Relaxed structures: R-3m Bi4Se3(0001) on Pm-3m Cu3Au(110)

5 cells of Bi4Se3(0001) on 4 of Cu3Au(110), with [10-10] along [001]; the film is strained by +0.6% and −1.4% in the plane and +0.9% along its normal. The learned potential PET-MAD placed the film on the substrate, for up to three pairs of terminations. DFT then relaxed up to 6 Å on each side of the interface, with the rest of the substrate held and the rest of the film rigid, and the same atoms of each slab alone.

The interface (20 Au, 20 Bi, 60 Cu and 15 Se atoms), relaxed in r2SCAN+rVV10:
115
Lattice="-7.4519 0 0 -3.726 -10.5386 0 0 0 38.4" pbc="T T F"
Au -7.451 -7.905 6.879
Au -3.725 -7.905 6.879
Au -7.451 -2.635 6.879
Au -3.725 -2.635 6.879
Cu -7.454 -5.269 6.955
Cu -3.728 -5.269 6.955
Cu -3.728 0 6.955
Cu -0.002 0 6.955
Cu -9.315 -9.219 8.141
Cu -5.589 -9.219 8.141
Cu -9.314 -6.588 8.139
Cu -5.589 -6.588 8.139
Cu -5.589 -3.95 8.141
Cu -1.863 -3.95 8.141
Cu -5.588 -1.319 8.139
Cu -1.863 -1.319 8.139
Cu -7.462 -7.904 9.491
Cu -3.736 -7.904 9.491
Au -7.45 -5.27 9.513
Au -3.724 -5.27 9.513
Cu -7.462 -2.635 9.491
Cu -3.736 -2.635 9.491
Au -7.45 -0.001 9.513
Au -3.724 -0.001 9.513
Cu -9.315 -9.215 10.792
Cu -5.589 -9.215 10.792
Cu -9.315 -6.59 10.794
Cu -5.589 -6.59 10.794
Cu -5.589 -3.945 10.792
Cu -1.863 -3.945 10.792
Cu -5.589 -1.321 10.794
Cu -1.863 -1.321 10.794
Au -7.452 -7.904 12.107
Au -3.726 -7.904 12.107
Cu -7.452 -5.269 12.107
Cu -3.726 -5.269 12.107
Au -7.452 -2.635 12.107
Au -3.726 -2.635 12.107
Cu -3.726 0 12.107
Cu 0 0 12.107
Cu -9.315 -9.221 13.424
Cu -5.589 -9.221 13.424
Cu -9.315 -6.587 13.424
Cu -5.589 -6.587 13.424
Cu -5.589 -3.952 13.424
Cu -1.863 -3.952 13.424
Cu -5.589 -1.317 13.424
Cu -1.863 -1.317 13.424
Au -7.449 -10.533 14.73
Au -3.736 -10.536 14.738
Cu -7.458 -7.905 14.749
Au -7.459 -5.273 14.74
Au -3.726 -5.275 14.729
Cu -7.448 -2.634 14.737
Cu -3.739 -2.634 14.728
Cu -3.727 -7.902 14.751
Cu -9.322 -9.218 16.033
Cu -5.595 -6.595 16.032
Cu -5.606 -3.968 16.043
Cu -1.862 -3.945 16.025
Cu -5.602 -1.303 16.04
Cu -1.864 -1.324 16.03
Cu -5.596 -9.218 16.067
Cu -9.325 -6.585 16.07
Au -3.741 -2.638 17.349
Cu -7.448 -10.536 17.378
Au -7.466 -7.896 17.417
Au -3.732 -7.914 17.425
Cu -7.477 -5.267 17.403
Cu -3.727 -5.277 17.376
Au -7.457 -2.635 17.403
Cu -0.029 -0.005 17.4
Cu -9.34 -9.326 18.528
Cu -5.617 -6.489 18.527
Cu -1.922 -4.014 18.544
Cu -5.598 -9.31 18.62
Cu -9.32 -6.501 18.63
Cu -5.567 -4.021 18.566
Cu -5.572 -1.254 18.564
Cu -1.916 -1.262 18.554
Bi -7.527 -4.796 20.418
Bi -7.52 -0.416 20.414
Bi -3.884 -2.62 20.524
Bi -7.587 -8.991 20.62
Bi -3.872 -6.797 20.62
Bi -1.301 -2.601 22.196
Bi -8.777 -6.799 22.344
Bi -5.058 -8.973 22.366
Bi -5.081 -4.691 22.413
Bi -5.087 -0.548 22.415
Se -10.179 -8.956 24.791
Se -6.455 -6.856 24.795
Se -2.749 -4.735 24.784
Se -6.477 -2.634 24.811
Se -2.748 -0.538 24.783
Bi -7.716 -8.958 26.346
Bi -3.99 -6.85 26.346
Bi -7.716 -4.742 26.346
Bi -3.99 -2.634 26.346
Bi -0.264 -0.527 26.346
Se -5.251 -8.954 28.176
Se -8.977 -6.846 28.176
Se -5.251 -4.738 28.176
Se -1.525 -2.63 28.176
Se -5.251 -0.523 28.176
Bi -10.238 -8.948 30.078
Bi -6.512 -6.84 30.078
Bi -2.787 -4.733 30.078
Bi -6.512 -2.625 30.078
Bi -2.787 -0.517 30.078
Se -7.767 -8.948 31.55
Se -4.041 -6.841 31.55
Se -7.767 -4.733 31.55
Se -4.041 -2.625 31.55
Se -0.315 -0.518 31.55

The strained slab of R-3m Bi4Se3(0001) alone (20 Bi and 15 Se atoms), relaxed in r2SCAN+rVV10:
35
Lattice="-7.4519 0 0 -3.726 -10.5386 0 0 0 25.6" pbc="T T F"
Bi -7.763 -8.939 7.3
Bi -4.037 -6.831 7.3
Bi -7.763 -4.723 7.299
Bi -4.037 -2.616 7.299
Bi -0.311 -0.508 7.3
Bi -5.293 -8.94 9.019
Bi -9.019 -6.832 9.019
Bi -5.293 -4.724 9.019
Bi -1.567 -2.617 9.019
Bi -5.293 -0.509 9.019
Se -10.289 -8.946 11.62
Se -6.563 -6.838 11.619
Se -2.837 -4.731 11.619
Se -6.563 -2.623 11.619
Se -2.837 -0.515 11.619
Bi -7.818 -8.946 13.144
Bi -4.092 -6.839 13.144
Bi -7.818 -4.731 13.144
Bi -4.092 -2.623 13.144
Bi -0.366 -0.516 13.144
Se -5.354 -8.942 14.975
Se -9.08 -6.835 14.975
Se -5.354 -4.727 14.975
Se -1.628 -2.619 14.975
Se -5.354 -0.512 14.975
Bi -10.341 -8.937 16.877
Bi -6.615 -6.829 16.877
Bi -2.889 -4.722 16.877
Bi -6.615 -2.614 16.877
Bi -2.889 -0.506 16.877
Se -7.869 -8.937 18.349
Se -4.143 -6.83 18.349
Se -7.869 -4.722 18.349
Se -4.143 -2.614 18.349
Se -0.417 -0.506 18.349

The interface (20 Au, 20 Bi, 60 Cu and 15 Se atoms), relaxed in r2SCAN+rVV10:
115
Lattice="-7.4519 0 0 -3.726 -10.5386 0 0 0 38.4" pbc="T T F"
Cu -9.315 -9.12 6.856
Cu -5.59 -9.12 6.856
Cu -9.315 -6.691 6.857
Cu -5.589 -6.691 6.857
Cu -5.59 -3.85 6.856
Cu -1.863 -3.85 6.856
Cu -5.589 -1.421 6.857
Cu -1.863 -1.421 6.857
Cu -7.453 -7.904 7.944
Cu -3.727 -7.904 7.944
Au -7.452 -5.27 7.889
Au -3.726 -5.27 7.889
Cu -7.452 -2.635 7.944
Cu -3.727 -2.635 7.944
Au -3.726 -0.001 7.889
Au 0 -0.001 7.889
Cu -9.315 -9.242 9.321
Cu -5.589 -9.242 9.321
Cu -9.315 -6.565 9.322
Cu -5.589 -6.565 9.322
Cu -5.589 -3.972 9.321
Cu -1.863 -3.972 9.321
Cu -5.589 -1.296 9.322
Cu -1.863 -1.296 9.322
Au -7.451 -7.904 10.6
Au -3.725 -7.904 10.6
Cu -7.453 -5.269 10.579
Cu -3.727 -5.269 10.579
Au -7.451 -2.635 10.6
Au -3.725 -2.635 10.6
Cu -3.727 0 10.579
Cu -0.001 0 10.579
Cu -9.315 -9.221 11.899
Cu -5.589 -9.221 11.899
Cu -9.315 -6.587 11.899
Cu -5.589 -6.587 11.899
Cu -5.589 -3.952 11.899
Cu -1.863 -3.952 11.899
Cu -5.589 -1.317 11.899
Cu -1.863 -1.317 11.899
Cu -7.452 -7.904 13.216
Cu -3.726 -7.904 13.216
Au -7.452 -5.269 13.216
Au -3.726 -5.269 13.216
Cu -7.452 -2.635 13.216
Cu -3.726 -2.635 13.216
Au -3.726 0 13.216
Au 0 0 13.216
Cu -9.316 -9.225 14.527
Cu -5.595 -9.226 14.531
Cu -9.317 -6.584 14.525
Cu -5.595 -6.583 14.534
Cu -5.589 -3.954 14.524
Cu -1.868 -3.96 14.534
Cu -5.598 -1.312 14.535
Cu -1.861 -1.316 14.524
Au -7.464 -7.908 15.847
Au -3.729 -7.903 15.824
Cu -7.457 -5.273 15.839
Au -7.46 -2.645 15.839
Au -3.729 -2.628 15.834
Cu -3.736 -0.003 15.839
Cu -3.742 -5.269 15.86
Cu -0.011 0 15.858
Cu -9.337 -9.231 17.156
Cu -5.596 -9.211 17.162
Cu -9.337 -6.578 17.152
Cu -5.595 -6.599 17.164
Cu -5.594 -3.952 17.158
Cu -1.882 -3.964 17.157
Cu -5.608 -1.313 17.157
Cu -1.868 -1.322 17.155
Au -7.471 -10.528 18.438
Cu -7.476 -7.907 18.441
Cu -3.746 -7.906 18.401
Au -7.474 -5.285 18.442
Cu -7.467 -2.636 18.43
Cu -3.75 -2.639 18.423
Au -3.743 -5.278 18.492
Au -0.022 0 18.488
Bi -1.885 -3.618 20.41
Bi -5.596 -1.632 20.415
Bi -9.356 -7.904 20.496
Bi -5.674 -9.982 20.679
Bi -5.678 -5.81 20.68
Bi -10.507 -10.064 22.291
Bi -3.046 -5.735 22.282
Bi -6.887 -3.618 22.362
Bi -3.159 -1.631 22.374
Bi -6.95 -7.898 22.454
Se -8.217 -10.024 24.83
Se -4.48 -7.908 24.812
Se -8.218 -5.788 24.832
Se -4.506 -3.7 24.83
Se -0.776 -1.574 24.833
Bi -5.744 -10.015 26.376
Bi -9.47 -7.908 26.376
Bi -5.744 -5.8 26.376
Bi -2.018 -3.692 26.376
Bi -5.744 -1.584 26.376
Se -10.732 -10.011 28.206
Se -7.006 -7.904 28.206
Se -3.28 -5.796 28.206
Se -7.006 -3.688 28.206
Se -3.28 -1.58 28.206
Bi -8.267 -10.006 30.108
Bi -4.541 -7.898 30.108
Bi -8.267 -5.79 30.108
Bi -4.541 -3.683 30.108
Bi -0.815 -1.575 30.108
Se -5.795 -10.006 31.58
Se -9.521 -7.898 31.58
Se -5.795 -5.791 31.58
Se -2.069 -3.683 31.58
Se -5.795 -1.575 31.58

The interface (20 Au, 20 Bi, 60 Cu and 15 Se atoms), relaxed in r2SCAN+rVV10:
115
Lattice="-7.4519 0 0 -3.726 -10.5386 0 0 0 38.4" pbc="T T F"
Au -7.451 -7.905 6.712
Au -3.725 -7.905 6.712
Au -7.451 -2.635 6.712
Au -3.725 -2.635 6.712
Cu -7.454 -5.269 6.788
Cu -3.728 -5.269 6.788
Cu -3.728 0 6.788
Cu -0.002 0 6.788
Cu -9.315 -9.219 7.974
Cu -5.589 -9.219 7.974
Cu -9.314 -6.588 7.972
Cu -5.589 -6.588 7.972
Cu -5.589 -3.95 7.974
Cu -1.863 -3.95 7.974
Cu -5.588 -1.319 7.972
Cu -1.863 -1.319 7.972
Cu -7.462 -7.904 9.323
Cu -3.736 -7.904 9.323
Au -7.45 -5.27 9.345
Au -3.724 -5.27 9.345
Cu -7.462 -2.635 9.323
Cu -3.736 -2.635 9.323
Au -7.45 -0.001 9.345
Au -3.724 -0.001 9.345
Cu -9.315 -9.215 10.624
Cu -5.589 -9.215 10.624
Cu -9.315 -6.59 10.627
Cu -5.589 -6.59 10.627
Cu -5.589 -3.945 10.624
Cu -1.863 -3.945 10.624
Cu -5.589 -1.321 10.627
Cu -1.863 -1.321 10.627
Au -7.452 -7.904 11.94
Au -3.726 -7.904 11.94
Cu -7.452 -5.269 11.94
Cu -3.726 -5.269 11.94
Au -7.452 -2.635 11.94
Au -3.726 -2.635 11.94
Cu -3.726 0 11.94
Cu 0 0 11.94
Cu -9.315 -9.221 13.257
Cu -5.589 -9.221 13.257
Cu -9.315 -6.587 13.257
Cu -5.589 -6.587 13.257
Cu -5.589 -3.952 13.257
Cu -1.863 -3.952 13.257
Cu -5.589 -1.317 13.257
Cu -1.863 -1.317 13.257
Au -7.453 -10.533 14.56
Au -3.723 -10.532 14.561
Cu -7.452 -7.904 14.582
Cu -3.727 -7.905 14.583
Au -7.449 -5.276 14.56
Au -3.727 -5.277 14.56
Cu -7.465 -2.635 14.557
Cu -3.714 -2.635 14.562
Cu -9.313 -9.231 15.92
Cu -5.586 -9.207 15.881
Cu -9.312 -6.603 15.88
Cu -5.587 -6.578 15.922
Cu -5.585 -3.957 15.858
Cu -1.863 -3.96 15.886
Cu -5.585 -1.314 15.86
Cu -1.863 -1.312 15.884
Cu -7.47 -5.272 17.207
Cu -3.7 -5.27 17.206
Au -7.449 -2.638 17.203
Au -3.723 -2.636 17.221
Cu -3.701 -0.005 17.203
Cu -0.018 -0.003 17.21
Au -7.449 -7.906 17.279
Au -3.722 -7.907 17.274
Cu -5.588 -4 18.333
Cu -5.592 -1.276 18.336
Cu -9.305 -9.341 18.44
Cu -5.586 -9.328 18.365
Cu -9.312 -6.485 18.367
Cu -5.58 -6.473 18.439
Cu -1.856 -4.021 18.407
Cu -1.853 -1.253 18.407
Se -5.57 -4.9 20.51
Se -1.838 -2.638 20.462
Se -5.564 -0.372 20.512
Se -5.621 -8.959 20.673
Se -9.346 -6.848 20.675
Bi -6.874 -2.631 22.038
Bi -3.16 -4.723 22.124
Bi -3.157 -0.536 22.125
Bi -3.19 -8.948 22.197
Bi -6.916 -6.847 22.198
Se -8.08 -8.988 23.939
Se -4.354 -6.811 23.941
Se -8.101 -4.665 23.91
Se -0.645 -0.597 23.907
Se -4.425 -2.633 23.957
Bi -5.634 -8.955 25.831
Bi -9.36 -6.848 25.831
Bi -5.634 -4.74 25.831
Bi -1.908 -2.632 25.831
Bi -5.634 -0.524 25.831
Se -3.17 -8.954 27.34
Se -6.896 -6.846 27.34
Se -3.17 -4.738 27.34
Se -6.896 -2.63 27.34
Se -3.17 -0.523 27.34
Bi -8.186 -8.958 29.968
Bi -4.46 -6.85 29.968
Bi -8.186 -4.743 29.968
Bi -4.46 -2.635 29.968
Bi -0.734 -0.527 29.968
Bi -5.721 -8.957 31.725
Bi -9.447 -6.849 31.725
Bi -5.721 -4.742 31.725
Bi -1.995 -2.634 31.725
Bi -5.721 -0.526 31.725

The strained slab of R-3m Bi4Se3(0001) alone (20 Bi and 15 Se atoms), relaxed in r2SCAN+rVV10:
35
Lattice="-7.4519 0 0 -3.726 -10.5386 0 0 0 25.6" pbc="T T F"
Se -5.59 -8.954 7.229
Se -9.316 -6.847 7.229
Se -5.59 -4.739 7.229
Se -1.864 -2.631 7.229
Se -5.59 -0.523 7.229
Bi -10.562 -8.951 8.708
Bi -6.836 -6.843 8.708
Bi -3.11 -4.736 8.708
Bi -6.836 -2.628 8.708
Bi -3.11 -0.52 8.708
Se -8.106 -8.954 10.604
Se -4.38 -6.846 10.604
Se -8.106 -4.739 10.604
Se -4.38 -2.631 10.604
Se -0.654 -0.523 10.604
Bi -5.629 -8.954 12.456
Bi -9.355 -6.846 12.456
Bi -5.629 -4.738 12.456
Bi -1.903 -2.63 12.456
Bi -5.629 -0.523 12.456
Se -3.165 -8.952 13.965
Se -6.891 -6.844 13.965
Se -3.165 -4.736 13.965
Se -6.891 -2.628 13.965
Se -3.165 -0.521 13.965
Bi -8.181 -8.956 16.593
Bi -4.455 -6.848 16.593
Bi -8.181 -4.741 16.593
Bi -4.455 -2.633 16.593
Bi -0.729 -0.525 16.593
Bi -5.716 -8.955 18.35
Bi -9.442 -6.848 18.35
Bi -5.716 -4.74 18.35
Bi -1.99 -2.632 18.35
Bi -5.716 -0.524 18.35
